Relaxed crystal structures

Hf2S3 (Fddd), relaxed in r2SCAN:
{"group": "Fddd", "origin": 2, "cell": {"a": 10.165, "b": 7.22, "c": 21.536}, "sites": [["Hf", "16g", 0.125, 0.125, 0.0381], ["Hf", "16g", 0.125, 0.125, 0.3744], ["S", "16f", 0.125, 0.3742, 0.125], ["S", "32h", 0.1298, 0.37, 0.4591]]}

LiHf2S3 (Fddd), relaxed in r2SCAN:
{"group": "Fddd", "origin": 2, "cell": {"a": 10.22, "b": 7.276, "c": 21.771}, "sites": [["Hf", "16g", 0.125, 0.125, 0.0366], ["Hf", "16g", 0.125, 0.125, 0.3737], ["Li", "16g", 0.125, 0.125, 0.7074], ["S", "16f", 0.125, 0.3719, 0.125], ["S", "32h", 0.1305, 0.3682, 0.4589]]}

Hf3S4 (P63/mmc), relaxed in r2SCAN:
{"group": "P6_3/mmc", "cell": {"a": 3.458, "c": 26.329}, "sites": [["Hf", "2b", 0, 0, 0.25], ["Hf", "4e", 0, 0, 0.1174], ["S", "4f", "1/3", "2/3", 0.1863], ["S", "4f", "1/3", "2/3", 0.0605]]}

HfGeS (P4/nmm), relaxed in revTPSS:
{"group": "P4/nmm", "origin": 2, "cell": {"a": 3.599, "c": 7.918}, "sites": [["Hf", "2c", 0.25, 0.25, 0.2732], ["Ge", "2a", 0.75, 0.25, 0], ["S", "2c", 0.25, 0.25, 0.6199]]}

ScHf5S8 (C2/m), relaxed in r2SCAN:
{"group": "C2/m", "cell": {"a": 12.402, "b": 7.227, "c": 7.309, "beta": 125.4}, "sites": [["Hf", "2a", 0, 0, 0], ["Hf", "2b", 0, 0.5, 0], ["Hf", "4e", 0.25, 0.25, 0], ["Hf", "2d", 0, 0.5, 0.5], ["Sc", "2c", 0, 0, 0.5], ["S", "8j", 1.0083, 0.2504, 0.2578], ["S", "4i", 0.25, 0, 0.2527], ["S", "4i", 0.7494, 0, 0.2494]]}

ScHf5S8 (Cm), relaxed in r2SCAN:
{"group": "Cm", "cell": {"a": 12.54, "b": 7.224, "c": 7.295, "beta": 125.08}, "sites": [["Sc", "2a", 0, 0, 0], ["Hf", "2a", 0.0089, 0, 0.4883], ["Hf", "2a", 0.5023, 0, 0.4751], ["Hf", "2a", 0.5101, 0, 0.0329], ["Hf", "4b", 0.2265, 0.2526, 0.4737], ["S", "2a", 0.2472, 0, 0.2456], ["S", "2a", 0.253, 0, 0.746], ["S", "2a", 0.746, 0, 0.7432], ["S", "2a", 0.7538, 0, 0.2518], ["S", "4b", 0.476, 0.2553, 0.2198], ["S", "4b", 0.4889, 0.2448, 0.7314]]}

YHf5S8 (Cm), relaxed in revTPSS:
{"group": "Cm", "cell": {"a": 12.605, "b": 7.209, "c": 7.417, "beta": 124.77}, "sites": [["Y", "2a", 0, 0, 0], ["Hf", "2a", 0.0108, 0, 0.4989], ["Hf", "2a", 0.5032, 0, 0.4841], ["Hf", "2a", 0.5117, 0, 0.0469], ["Hf", "4b", 0.222, 0.2524, 0.4825], ["S", "2a", 0.2535, 0, 0.2671], ["S", "2a", 0.2542, 0, 0.7571], ["S", "2a", 0.7413, 0, 0.7494], ["S", "2a", 0.7548, 0, 0.2687], ["S", "4b", 0.4716, 0.2522, 0.2298], ["S", "4b", 0.4862, 0.2376, 0.7322]]}

Hf5ZrS8 (Cm), relaxed in revTPSS:
{"group": "Cm", "cell": {"a": 12.565, "b": 7.198, "c": 7.252, "beta": 125.25}, "sites": [["Zr", "2a", 0.006, 0, 0.018], ["Hf", "2a", 0.0054, 0, 0.4742], ["Hf", "2a", 0.5052, 0, 0.4766], ["Hf", "2a", 0.5054, 0, 0.0156], ["Hf", "4b", 0.2175, 0.2492, 0.4567], ["S", "2a", 0.2514, 0, 0.2419], ["S", "2a", 0.249, 0, 0.7392], ["S", "2a", 0.7476, 0, 0.7371], ["S", "2a", 0.7489, 0, 0.2385], ["S", "4b", 0.4661, 0.248, 0.208], ["S", "4b", 0.4846, 0.2486, 0.7228]]}

Hf5ZrS8 (Cm), relaxed in r2SCAN:
{"group": "Cm", "cell": {"a": 12.583, "b": 7.287, "c": 7.251, "beta": 125.17}, "sites": [["Zr", "2a", 0.006, 0, 0.018], ["Hf", "2a", 0.005, 0, 0.4666], ["Hf", "2a", 0.5043, 0, 0.4718], ["Hf", "2a", 0.5047, 0, 0.0119], ["Hf", "4b", 0.2213, 0.2484, 0.4559], ["S", "2a", 0.2514, 0, 0.2395], ["S", "2a", 0.2489, 0, 0.7326], ["S", "2a", 0.747, 0, 0.7292], ["S", "2a", 0.7485, 0, 0.2366], ["S", "4b", 0.4715, 0.2468, 0.2098], ["S", "4b", 0.4856, 0.2491, 0.7197]]}

Hf5ZrS8 (Pm), relaxed in r2SCAN:
{"group": "Pm", "cell": {"a": 6.066, "b": 3.477, "c": 12.963, "beta": 90.09}, "sites": [["Hf", "1a", 0, 0, 0], ["Hf", "1b", 0.4993, 0.5, 0.4998], ["Zr", "1a", -0.0167, 0, 0.2519], ["Hf", "1b", 0.4852, 0.5, 0.247], ["Hf", "1a", 0.0152, 0, 0.7472], ["Hf", "1b", 0.5149, 0.5, 0.7523], ["S", "1a", 0.319, 0, 0.1243], ["S", "1b", 0.8173, 0.5, 0.119], ["S", "1a", 0.3227, 0, 0.3778], ["S", "1b", 0.8131, 0.5, 0.3755], ["S", "1a", 0.6778, 0, 0.6221], ["S", "1b", 0.1831, 0.5, 0.6254], ["S", "1a", 0.6842, 0, 0.8737], ["S", "1b", 0.1785, 0.5, 0.8775]]}

Hf5ZrS8 (Pm), relaxed in r2SCAN:
{"group": "Pm", "cell": {"a": 6.063, "b": 3.529, "c": 12.423, "beta": 90}, "sites": [["Hf", "1a", 0, 0, 0], ["Hf", "1b", 0.5045, 0.5, 0.5004], ["Zr", "1a", 0.6578, 0, 0.2578], ["Hf", "1b", 0.158, 0.5, 0.2551], ["Hf", "1a", 0.343, 0, 0.7547], ["Hf", "1b", 0.8464, 0.5, 0.7571], ["S", "1a", 0.3243, 0, 0.1267], ["S", "1b", 0.8234, 0.5, 0.123], ["S", "1a", 0.3137, 0, 0.3877], ["S", "1b", 0.8367, 0.5, 0.3861], ["S", "1a", 0.6819, 0, 0.6247], ["S", "1b", 0.1758, 0.5, 0.6267], ["S", "1a", 0.6696, 0, 0.8832], ["S", "1b", 0.1877, 0.5, 0.8857]]}

Hf5ZrS8 (Pm), relaxed in r2SCAN:
{"group": "Pm", "cell": {"a": 6.085, "b": 3.514, "c": 12.632, "beta": 97.81}, "sites": [["Hf", "1a", 0, 0, 0], ["Hf", "1a", 0.5004, 0, 0.5012], ["Zr", "1a", 0.4167, 0, 0.2379], ["Hf", "1b", 0.911, 0.5, 0.2373], ["Hf", "1a", 0.9175, 0, 0.7372], ["Hf", "1b", 0.41, 0.5, 0.736], ["S", "1a", 0.7026, 0, 0.1101], ["S", "1b", 0.2188, 0.5, 0.1086], ["S", "1a", 0.7854, 0, 0.3668], ["S", "1b", 0.2854, 0.5, 0.3722], ["S", "1a", 0.1996, 0, 0.6099], ["S", "1b", 0.7222, 0.5, 0.6096], ["S", "1a", 0.2822, 0, 0.8649], ["S", "1b", 0.7867, 0.5, 0.8691]]}
